Relaxed structures from a DFT study of MeSH adsorbed on amorphous Si3N4 with 4.3 NH2 and 4.3 NH per nm²

They can include metastable forms and reference structures, such as a clean host or a free molecule. Learned potentials proposed many of the starting structures, and made any amorphous part.

A slab (CH32N46SSi31), relaxed in r2SCAN+rVV10 with the first 39 atoms held:
111
Lattice="10.7284 0 0 0.5929 10.8538 0 0 0 30" pbc="T T F"
H 2.188 4.547 5
H 5.754 2.33 5.18
H 10.494 4.261 5.169
H 3.997 7.335 5.398
H 6.981 8.052 5.417
H 3.483 2.948 5.589
H 6.258 10.457 5.727
H 5.228 4.859 5.786
Si 1.007 4.577 5.898
H 1.956 8.568 6.009
H 10.335 1.802 6.179
N 3.734 6.919 6.282
Si 5.192 1.868 6.478
N 3.711 2.662 6.536
N 8.811 6.255 6.483
H 2.967 10.382 6.474
N 5.474 0.144 6.553
H 8.732 0.884 6.606
H 11.187 8.916 6.608
N 0.959 6.191 6.706
Si 7.428 7.49 6.714
N 8.138 0.096 6.828
Si 4.791 5.75 6.882
Si 2.231 7.385 6.867
N 10.335 8.554 7.019
N 1.193 3.546 7.276
Si 10.277 6.88 7.401
N 3.258 10.443 7.433
Si 10.619 2.415 7.501
N 6.178 6.616 7.522
Si 6.697 0.455 7.707
N 6.376 2.136 7.84
Si 2.889 3.427 7.774
Si 9.291 9.658 7.783
Si 8.696 4.95 7.914
N 7.897 8.588 7.904
N 9.094 3.269 7.985
N 3.942 4.813 8.137
N 2.371 7.853 8.543
Si 2.263 0.795 8.617
N 0.542 1.141 8.562
Si 3.486 9.261 8.63
Si 7.494 3.03 8.839
N 9.801 5.963 8.787
N 7.275 4.742 8.893
N 3.078 2.263 8.999
N 4.979 8.627 8.999
Si 6.637 8.919 9.038
Si 6.423 6.202 9.216
N 7.102 10.531 9.342
N 9.645 10.527 9.311
Si 3.92 5.096 9.821
N 3.426 10.558 9.809
Si 10.524 0.271 9.896
Si 1.966 7.07 10.1
N 7.025 7.595 10.107
N 5.009 6.284 10.239
N 2.295 5.345 10.269
Si 10.034 5.746 10.448
N 7.782 2.462 10.461
Si 8.426 10.338 10.505
Si 3.658 2.448 10.623
N 4.636 3.794 10.604
Si 4.709 7.942 10.618
N 0.965 9.683 10.605
N 10.522 4.11 10.819
N 0.385 7.051 10.761
N 3.035 7.994 11.141
N 4.739 1.265 11.239
N 10.479 1.359 11.27
Si 9.424 2.773 11.276
Si 4.376 10.704 11.267
Si 1.455 4.254 11.37
Si 10.639 8.576 11.416
N 8.966 8.863 11.356
Si 6.447 1.77 11.549
H 5.072 4.049 11.484
N 8.73 6.03 11.517
Si 7.92 7.516 11.548
N 2.226 2.701 11.583
N 5.249 9.275 11.6
Si 2.143 9.371 11.832
N 7.381 0.382 11.892
Si 1.266 1.403 12.227
H 8.569 5.318 12.222
N 2.938 10.836 12.316
H 5.819 9.129 12.428
H 7.873 10.676 12.726
N 6.194 2.81 12.879
N 8.993 3.222 12.898
N 1.563 4.983 12.946
N 0.859 8.815 12.871
H 1.139 5.899 13.028
N 7.05 7.674 13.036
H 6.822 3.542 13.166
H 6.38 6.936 13.255
H 8.474 2.517 13.409
H 5.323 2.793 13.382
H 9.836 3.411 13.431
H 3.462 5.239 13.496
H 0.967 8.15 13.623
H 1.263 4.385 13.708
N 0.782 1.852 13.829
H 7.65 7.811 13.84
H 3.776 7.847 13.889
H 10.731 1.308 14.179
S 4.57 5.584 14.23
H 1.54 1.766 14.497
C 3.92 7.198 14.753
H 2.985 7.077 15.298
H 4.657 7.648 15.416

A slab (CH32N46SSi31), relaxed in r2SCAN+rVV10 with the first 39 atoms held:
111
Lattice="10.7284 0 0 0.5929 10.8538 0 0 0 30" pbc="T T F"
H 2.188 4.547 5
H 5.754 2.33 5.18
H 10.494 4.261 5.169
H 3.997 7.335 5.398
H 6.981 8.052 5.417
H 3.483 2.948 5.589
H 6.258 10.457 5.727
H 5.228 4.859 5.786
Si 1.007 4.577 5.898
H 1.956 8.568 6.009
H 10.335 1.802 6.179
N 3.734 6.919 6.282
Si 5.192 1.868 6.478
N 3.711 2.662 6.536
N 8.811 6.255 6.483
H 2.967 10.382 6.474
N 5.474 0.144 6.553
H 8.732 0.884 6.606
H 11.187 8.916 6.608
N 0.959 6.191 6.706
Si 7.428 7.49 6.714
N 8.138 0.096 6.828
Si 4.791 5.75 6.882
Si 2.231 7.385 6.867
N 10.335 8.554 7.019
N 1.193 3.546 7.276
Si 10.277 6.88 7.401
N 3.258 10.443 7.433
Si 10.619 2.415 7.501
N 6.178 6.616 7.522
Si 6.697 0.455 7.707
N 6.376 2.136 7.84
Si 2.889 3.427 7.774
Si 9.291 9.658 7.783
Si 8.696 4.95 7.914
N 7.897 8.588 7.904
N 9.094 3.269 7.985
N 3.942 4.813 8.137
N 2.371 7.853 8.543
Si 2.267 0.796 8.617
N 0.546 1.139 8.555
Si 3.484 9.262 8.631
Si 7.497 3.027 8.84
N 9.791 5.972 8.783
N 7.276 4.742 8.898
N 3.082 2.261 8.997
N 4.979 8.624 8.993
Si 6.637 8.923 9.037
Si 6.423 6.2 9.218
N 7.105 10.534 9.342
N 9.653 10.534 9.306
Si 3.922 5.084 9.824
N 3.432 10.561 9.812
Si 10.537 0.271 9.895
Si 1.97 7.06 10.103
N 7.01 7.601 10.117
N 5.009 6.277 10.249
N 2.303 5.334 10.294
Si 10.026 5.747 10.438
N 7.791 2.453 10.457
Si 8.435 10.347 10.499
Si 3.652 2.445 10.626
N 4.642 3.782 10.594
Si 4.718 7.945 10.613
N 0.975 9.676 10.594
N 10.504 4.114 10.783
N 11.112 7.045 10.752
N 3.042 7.985 11.143
N 4.739 1.268 11.255
N 10.498 1.357 11.263
Si 9.443 2.759 11.271
N 8.974 8.866 11.333
Si 4.374 10.705 11.277
Si 1.42 4.234 11.373
Si 10.643 8.575 11.399
Si 6.457 1.768 11.547
H 5.149 3.978 11.454
N 8.726 6.036 11.515
Si 7.929 7.53 11.546
N 2.216 2.701 11.575
N 5.243 9.273 11.607
Si 2.143 9.359 11.834
N 7.387 0.379 11.894
H 8.522 5.323 12.204
Si 1.276 1.39 12.268
N 2.936 10.818 12.328
H 5.872 9.145 12.393
H 4.441 5.723 12.729
H 7.918 10.685 12.739
N 6.225 2.894 12.817
N 9.082 3.194 12.917
N 0.85 8.806 12.857
N 1.269 4.826 13.003
H 0.877 5.758 13.073
N 7.114 7.732 13.061
H 7.042 3.353 13.202
H 9.853 3.737 13.298
H 6.539 6.967 13.408
H 8.944 2.396 13.528
H 5.494 2.722 13.49
H 2.13 4.791 13.54
H 0.921 8.159 13.627
H 7.74 8.024 13.801
N 0.853 1.66 13.909
S 4.605 5.589 14.061
H 4.309 7.998 14.063
H 0.762 2.621 14.208
H 2.758 7.141 14.231
C 3.805 7.151 14.525
H 1.442 1.153 14.554
H 3.879 7.227 15.608

A slab (CH32N46SSi31), relaxed in r2SCAN+rVV10 with the first 39 atoms held:
111
Lattice="10.7284 0 0 0.5929 10.8538 0 0 0 30" pbc="T T F"
H 2.188 4.547 5
H 5.754 2.33 5.18
H 10.494 4.261 5.169
H 3.997 7.335 5.398
H 6.981 8.052 5.417
H 3.483 2.948 5.589
H 6.258 10.457 5.727
H 5.228 4.859 5.786
Si 1.007 4.577 5.898
H 1.956 8.568 6.009
H 10.335 1.802 6.179
N 3.734 6.919 6.282
Si 5.192 1.868 6.478
N 3.711 2.662 6.536
N 8.811 6.255 6.483
H 2.967 10.382 6.474
N 5.474 0.144 6.553
H 8.732 0.884 6.606
H 11.187 8.916 6.608
N 0.959 6.191 6.706
Si 7.428 7.49 6.714
N 8.138 0.096 6.828
Si 4.791 5.75 6.882
Si 2.231 7.385 6.867
N 10.335 8.554 7.019
N 1.193 3.546 7.276
Si 10.277 6.88 7.401
N 3.258 10.443 7.433
Si 10.619 2.415 7.501
N 6.178 6.616 7.522
Si 6.697 0.455 7.707
N 6.376 2.136 7.84
Si 2.889 3.427 7.774
Si 9.291 9.658 7.783
Si 8.696 4.95 7.914
N 7.897 8.588 7.904
N 9.094 3.269 7.985
N 3.942 4.813 8.137
N 2.371 7.853 8.543
Si 2.263 0.794 8.617
N 0.541 1.139 8.562
Si 3.484 9.26 8.627
Si 7.495 3.03 8.84
N 9.8 5.964 8.788
N 7.274 4.742 8.893
N 3.079 2.261 8.997
N 4.979 8.625 8.989
Si 6.636 8.922 9.034
Si 6.421 6.2 9.217
N 7.101 10.532 9.343
N 9.644 10.527 9.311
Si 3.915 5.095 9.821
N 3.426 10.556 9.808
Si 10.523 0.271 9.896
Si 1.966 7.066 10.098
N 7.012 7.601 10.113
N 5.008 6.28 10.245
N 2.29 5.344 10.263
Si 10.039 5.744 10.45
N 7.784 2.461 10.461
Si 8.426 10.338 10.507
Si 3.651 2.446 10.624
N 4.631 3.792 10.601
Si 4.719 7.944 10.608
N 0.964 9.683 10.603
N 10.527 4.112 10.823
N 0.386 7.052 10.76
N 3.04 7.994 11.136
N 4.74 1.267 11.241
N 10.474 1.356 11.27
Si 9.43 2.777 11.276
Si 4.376 10.707 11.266
Si 1.463 4.26 11.393
Si 10.643 8.574 11.421
N 8.967 8.86 11.356
Si 6.447 1.773 11.548
H 5.07 4.038 11.48
N 8.728 6.03 11.513
Si 7.921 7.514 11.546
N 2.22 2.694 11.58
N 5.243 9.274 11.601
Si 2.144 9.374 11.828
N 7.378 0.381 11.894
Si 1.263 1.4 12.227
H 8.575 5.322 12.224
N 2.939 10.836 12.314
H 5.882 9.159 12.379
H 7.881 10.68 12.732
N 6.199 2.828 12.867
N 9.002 3.222 12.901
N 0.869 8.812 12.871
N 1.603 4.965 12.952
N 7.058 7.686 13.041
H 1.271 5.905 13.109
H 6.869 3.515 13.171
H 3.506 7.161 13.242
H 6.309 7.038 13.27
H 8.532 2.493 13.427
H 5.326 2.835 13.367
H 9.844 3.46 13.417
H 0.996 8.145 13.621
N 0.776 1.824 13.833
H 1.438 4.375 13.755
H 7.663 7.769 13.848
H 10.708 1.294 14.166
H 1.524 1.713 14.508
S 3.768 6.935 14.548
H 5.185 8.916 14.574
H 3.462 9.344 14.692
C 4.226 8.635 15.005
H 4.301 8.649 16.091

A slab (CH32N46SSi31), relaxed in r2SCAN+rVV10 with the first 39 atoms held:
111
Lattice="10.7284 0 0 0.5929 10.8538 0 0 0 30" pbc="T T F"
H 2.188 4.547 5
H 5.754 2.33 5.18
H 10.494 4.261 5.169
H 3.997 7.335 5.398
H 6.981 8.052 5.417
H 3.483 2.948 5.589
H 6.258 10.457 5.727
H 5.228 4.859 5.786
Si 1.007 4.577 5.898
H 1.956 8.568 6.009
H 10.335 1.802 6.179
N 3.734 6.919 6.282
Si 5.192 1.868 6.478
N 3.711 2.662 6.536
N 8.811 6.255 6.483
H 2.967 10.382 6.474
N 5.474 0.144 6.553
H 8.732 0.884 6.606
H 11.187 8.916 6.608
N 0.959 6.191 6.706
Si 7.428 7.49 6.714
N 8.138 0.096 6.828
Si 4.791 5.75 6.882
Si 2.231 7.385 6.867
N 10.335 8.554 7.019
N 1.193 3.546 7.276
Si 10.277 6.88 7.401
N 3.258 10.443 7.433
Si 10.619 2.415 7.501
N 6.178 6.616 7.522
Si 6.697 0.455 7.707
N 6.376 2.136 7.84
Si 2.889 3.427 7.774
Si 9.291 9.658 7.783
Si 8.696 4.95 7.914
N 7.897 8.588 7.904
N 9.094 3.269 7.985
N 3.942 4.813 8.137
N 2.371 7.853 8.543
Si 2.263 0.795 8.617
N 0.542 1.141 8.562
Si 3.486 9.261 8.63
Si 7.494 3.03 8.84
N 9.801 5.963 8.787
N 7.275 4.742 8.893
N 3.079 2.263 9
N 4.979 8.627 8.999
Si 6.637 8.919 9.038
Si 6.423 6.202 9.216
N 7.102 10.531 9.342
N 9.645 10.527 9.31
Si 3.92 5.096 9.821
N 3.426 10.558 9.809
Si 10.525 0.271 9.896
Si 1.966 7.07 10.1
N 7.024 7.595 10.107
N 5.009 6.284 10.239
N 2.295 5.345 10.269
Si 10.034 5.746 10.448
N 7.782 2.462 10.461
Si 8.426 10.338 10.505
Si 3.658 2.448 10.623
N 4.636 3.795 10.605
Si 4.709 7.942 10.618
N 0.965 9.683 10.605
N 10.522 4.11 10.819
N 0.385 7.052 10.76
N 3.035 7.994 11.14
N 4.739 1.265 11.239
N 10.479 1.359 11.27
Si 9.424 2.773 11.276
Si 4.376 10.704 11.267
Si 1.455 4.254 11.37
Si 10.639 8.576 11.415
N 8.966 8.863 11.356
Si 6.447 1.77 11.549
H 5.072 4.049 11.484
N 8.73 6.03 11.517
Si 7.92 7.516 11.548
N 2.226 2.701 11.584
N 5.248 9.275 11.601
Si 2.144 9.371 11.833
N 7.381 0.382 11.892
Si 1.266 1.403 12.227
H 8.569 5.318 12.222
N 2.938 10.836 12.316
H 5.821 9.13 12.427
H 7.874 10.676 12.726
N 6.194 2.809 12.879
N 8.993 3.222 12.898
N 1.563 4.983 12.946
N 0.859 8.815 12.871
H 1.136 5.897 13.03
N 7.05 7.674 13.036
H 6.821 3.543 13.166
H 6.38 6.937 13.256
H 8.474 2.518 13.41
H 5.322 2.794 13.381
H 9.836 3.411 13.431
H 3.462 5.243 13.492
H 0.966 8.151 13.623
H 1.266 4.383 13.708
N 0.782 1.851 13.829
H 7.65 7.812 13.84
H 3.802 7.859 13.896
H 10.729 1.309 14.178
S 4.568 5.585 14.228
H 1.539 1.764 14.497
C 3.92 7.198 14.754
H 2.971 7.078 15.275
H 4.644 7.633 15.441
